Relaxed structures: Pnnm FeSe2(101) on Fd-3m Ge(110)

2 cells of FeSe2(101) on 3 of Ge(110), with [010] along [001]; the film is strained by +0.7% and −1.5% in the plane and +0.3% along its normal. The learned potential PET-MAD placed the film on the substrate, for up to three pairs of terminations. DFT then relaxed up to 6 Å on each side of the interface, with the rest of the substrate held and the rest of the film rigid, and the same atoms of each slab alone.

The strained slab of Pnnm FeSe2(101) alone (32 Fe and 64 Se atoms), relaxed in r2SCAN+rVV10:
96
Lattice="0 5.658 0 -12.0024 0 0 0 0 34.56" pbc="T T F"
Se -9.45 0.199 6.703
Se -3.448 0.199 6.703
Se -6.449 1.525 6.703
Se -0.448 1.525 6.703
Fe -10.357 2.207 7.416
Fe -4.356 2.207 7.416
Fe -7.357 5.176 7.417
Fe -1.355 5.176 7.416
Se -8.148 3.028 7.809
Se -2.147 3.028 7.809
Se -11.148 4.354 7.81
Se -5.147 4.354 7.81
Se -7.397 0.198 9.543
Se -1.396 0.198 9.543
Se -10.398 1.526 9.542
Se -4.397 1.526 9.542
Fe -8.261 2.273 10.123
Fe -2.26 2.273 10.123
Fe -11.261 5.11 10.125
Fe -5.26 5.11 10.125
Se -6.08 3.019 10.73
Se -0.079 3.019 10.73
Se -9.08 4.363 10.731
Se -3.078 4.363 10.731
Se -11.282 0.182 12.369
Se -5.281 0.182 12.369
Se -8.286 1.543 12.366
Se -2.284 1.543 12.366
Fe -6.107 2.275 12.98
Fe -0.105 2.275 12.98
Fe -9.103 5.104 12.981
Fe -3.102 5.104 12.981
Se -9.927 3.007 13.591
Se -3.926 3.007 13.591
Se -6.927 4.367 13.595
Se -0.925 4.367 13.595
Se -9.126 0.182 15.235
Se -3.125 0.182 15.235
Se -6.13 1.543 15.233
Se -0.129 1.543 15.233
Fe -9.952 2.275 15.846
Fe -3.951 2.275 15.846
Fe -6.947 5.104 15.848
Fe -0.946 5.104 15.848
Se -7.772 3.007 16.458
Se -1.77 3.007 16.458
Se -10.772 4.367 16.461
Se -4.771 4.367 16.461
Se -6.971 0.182 18.101
Se -0.969 0.182 18.101
Se -9.975 1.543 18.099
Se -3.974 1.543 18.099
Fe -7.796 2.275 18.713
Fe -1.795 2.275 18.713
Fe -10.793 5.104 18.714
Fe -4.792 5.104 18.714
Se -11.617 3.007 19.324
Se -5.616 3.007 19.324
Se -8.617 4.367 19.327
Se -2.615 4.367 19.327
Se -10.816 0.182 20.968
Se -4.815 0.182 20.968
Se -7.82 1.543 20.965
Se -1.818 1.543 20.965
Fe -11.642 2.275 21.579
Fe -5.641 2.275 21.579
Fe -8.637 5.104 21.581
Fe -2.636 5.104 21.581
Se -9.462 3.007 22.191
Se -3.46 3.007 22.191
Se -6.461 4.367 22.194
Se -0.46 4.367 22.194
Se -8.665 0.186 23.827
Se -2.664 0.186 23.827
Se -11.666 1.53 23.825
Se -5.665 1.53 23.825
Fe -9.492 2.273 24.442
Fe -3.491 2.273 24.442
Fe -6.489 5.1 24.442
Fe -0.487 5.1 24.442
Se -7.337 3.016 25.006
Se -1.336 3.016 25.006
Se -10.338 4.356 25.005
Se -4.337 4.356 25.005
Se -9.631 1.522 26.749
Se -3.63 1.522 26.749
Se -6.631 0.19 26.752
Se -0.63 0.19 26.752
Fe -7.42 2.347 27.134
Fe -1.419 2.347 27.134
Fe -10.42 5.026 27.133
Fe -4.418 5.026 27.133
Se -11.286 3.011 27.862
Se -5.285 3.011 27.862
Se -8.288 4.359 27.864
Se -2.287 4.359 27.864
